Relaxed surfaces of Al2V4O13 (C2/m)

Miller indices refer to the conventional cell with roughly a = 11.6 Å, b = 3.6 Å, c = 31.2 Å, beta = 101.0°. A slab's termination, or an adsorbate's site, needn't be the most stable one. Unless it was free, the lattice is the bulk crystal's, which may come from another functional.

A (20-1) slab (12 Al, 78 O and 24 V atoms), relaxed in r2SCAN with the first 68 atoms held:
114
Lattice="3.5863 0 0 1.7931 30.7968 0 0 0 30.5409" pbc="T T F"
Al 3.586 20.376 11.549
O 3.586 22.414 11.513
O 3.586 26.544 11.531
V 3.586 16.866 11.643
O 3.586 18.505 11.703
O 3.586 12.327 13.024
V 3.586 13.966 13.083
O 1.793 22.73 13.094
O 1.793 26.603 13.104
O 3.586 0.028 13.156
O 3.586 4.288 13.196
O 3.586 8.419 13.213
Al 3.586 10.456 13.178
O 3.586 16.355 13.257
O 3.586 20.556 13.385
V 1.793 0.463 13.545
Al 1.793 8.277 13.52
O 1.793 10.235 13.49
O 1.793 14.225 13.534
V 3.586 26.967 13.526
O 3.586 28.547 13.516
O 1.793 2.038 13.552
V 1.793 4.696 13.576
O 1.793 6.301 13.648
V 3.586 23.023 13.563
O 3.586 24.634 13.607
O 3.586 18.421 14.944
V 3.586 20.062 14.993
O 3.586 10.545 15.085
O 3.586 14.535 15.125
Al 3.586 16.545 15.097
O 1.793 4.198 15.237
O 3.586 22.491 15.187
O 1.793 0.036 15.27
O 3.586 26.67 15.303
O 1.793 8.377 15.354
Al 1.793 14.323 15.444
O 1.793 16.333 15.416
V 1.793 10.807 15.548
O 1.793 20.323 15.456
O 1.793 12.447 15.597
O 1.793 6.234 16.934
O 3.586 24.567 16.892
O 1.793 2.321 17.025
V 1.793 3.902 17.015
V 1.793 7.845 16.978
O 3.586 16.643 17.007
Al 3.586 22.591 17.021
V 3.586 26.172 16.964
O 3.586 28.83 16.989
V 3.586 30.405 16.996
O 3.586 20.633 17.051
O 1.793 10.312 17.156
O 1.793 14.513 17.284
O 1.793 22.45 17.327
O 1.793 26.58 17.345
O 3.586 0.043 17.385
O 3.586 4.265 17.437
O 3.586 8.138 17.447
Al 1.793 20.412 17.363
V 1.793 16.902 17.457
O 1.793 18.541 17.517
O 1.793 12.363 18.838
V 1.793 14.002 18.898
O 1.793 0.064 18.97
O 1.793 4.324 19.01
O 1.793 8.454 19.028
Al 1.793 10.492 18.992
O 1.793 26.678 6.759
O 1.793 23.877 7.041
O 3.586 21.785 7.328
V 1.793 22.34 7.651
V 1.793 25.636 7.919
O 3.586 25.327 8.261
O 1.793 22.509 9.278
O 1.793 26.68 9.574
O 1.793 24.457 11.003
O 1.793 16.63 11.128
O 1.793 20.621 11.143
V 1.793 26.079 11.13
Al 1.793 22.54 11.179
O 3.586 14.487 11.544
O 1.793 16.397 19.096
O 3.586 2.238 19.203
O 3.586 14.258 19.33
O 1.793 20.403 19.284
V 3.586 0.66 19.369
V 3.586 4.68 19.4
Al 3.586 8.217 19.368
O 3.586 10.261 19.374
O 3.586 6.316 19.464
O 1.793 10.786 20.901
Al 1.793 16.536 20.908
V 1.793 20.018 20.877
O 3.586 4.164 21.002
O 1.793 14.592 20.982
O 1.793 18.365 21.033
O 3.586 0.436 21.055
O 3.586 8.167 21.246
Al 3.586 14.401 21.164
V 3.586 11.047 21.418
O 3.586 16.239 21.411
O 3.586 20.429 21.353
O 3.586 12.715 21.738
O 1.793 2.004 22.264
O 1.793 5.173 22.452
V 3.586 1.639 22.559
V 3.586 4.894 22.709
V 3.586 8.207 22.911
O 3.586 10.352 22.877
O 1.793 8.519 23.298
O 3.586 6.608 23.509
O 3.586 3.532 23.598
O 3.586 0.67 23.778
